Relaxed surfaces of CaZnSi2O6 (C2/c)

Miller indices refer to the conventional cell with roughly a = 9.8 Å, b = 9.0 Å, c = 5.3 Å, beta = 106.0°. A slab's termination, or an adsorbate's site, needn't be the most stable one. Unless it was free, the lattice is the bulk crystal's, which may come from another functional.

A (110) slab with OH added as an adsorbate (4 Ca, 1 H, 25 O, 8 Si and 4 Zn atoms, net moment 1 μB), relaxed in RPBE with the first 30 atoms held:
42
Lattice="5.399 0 0 1.5272 6.6909 0 0 0 28.0325" pbc="T T F"
O 3.335 4.149 6.247
O 1.781 0.308 6.781
Zn 2.54 2.504 6.938
Si 3.45 5.428 7.221
O 0.762 3.025 7.612
Ca 5.42 0.971 8.21
O 4.848 5.358 8.213
O 2.141 5.284 8.395
Si 6.141 4.33 8.573
O 3.428 2.102 8.721
O 5.939 3.99 10.148
Si 3.111 1.741 10.265
O 1.662 0.859 10.36
O 4.383 0.659 10.601
Ca 4.008 5.063 10.739
O 3.1 2.954 11.353
Si 0.403 0.616 11.519
O 2.195 5.804 12.03
Zn 1.336 3.847 12.076
O 0.429 1.83 12.605
O 4.97 4.59 12.927
O 3.204 0.616 13.502
Zn 4.062 2.573 13.457
Si 4.996 5.804 14.014
O 2.299 3.466 14.179
Ca 1.391 1.357 14.793
O 6.414 5.761 14.931
O 3.737 5.561 15.172
Si 2.288 4.679 15.267
O 4.859 2.43 15.385
O 1.984 4.244 16.792
Si 4.564 2.121 16.943
O 3.157 1.18 17.055
O 0.452 1.09 17.395
Ca 5.567 5.434 17.623
O 4.494 3.395 17.955
Si 1.914 0.989 18.244
Zn 2.795 4.011 18.7
O 3.654 6.153 18.739
O 2.117 2.16 19.359
O 1.281 4.763 19.617
H 6.26 4.038 20.114

A (110) slab (4 Ca, 24 O, 8 Si and 4 Zn atoms), relaxed in RPBE with the first 30 atoms held:
40
Lattice="5.399 0 0 1.5272 6.6909 0 0 0 28.0325" pbc="T T F"
O 3.335 4.149 6.247
O 1.781 0.308 6.781
Zn 2.54 2.504 6.938
Si 3.45 5.428 7.221
O 0.762 3.025 7.612
Ca 5.42 0.971 8.21
O 4.848 5.358 8.213
O 2.141 5.284 8.395
Si 6.141 4.33 8.573
O 3.428 2.102 8.721
O 5.939 3.99 10.148
Si 3.111 1.741 10.265
O 1.662 0.859 10.36
O 4.383 0.659 10.601
Ca 4.008 5.063 10.739
O 3.1 2.954 11.353
Si 0.403 0.616 11.519
O 2.195 5.804 12.03
Zn 1.336 3.847 12.076
O 0.429 1.83 12.605
O 4.97 4.59 12.927
O 3.204 0.616 13.502
Zn 4.062 2.573 13.457
Si 4.996 5.804 14.014
O 2.299 3.466 14.179
Ca 1.391 1.357 14.793
O 6.414 5.761 14.931
O 3.737 5.561 15.172
Si 2.288 4.679 15.267
O 4.859 2.43 15.385
O 1.968 4.319 16.811
Si 4.65 2.092 16.959
O 3.245 1.144 17.131
O 0.536 1.056 17.329
Ca 5.378 5.454 17.328
O 4.634 3.399 17.919
Si 1.943 0.995 18.312
Zn 2.857 3.919 18.592
O 3.618 6.115 18.752
O 2.058 2.276 19.282
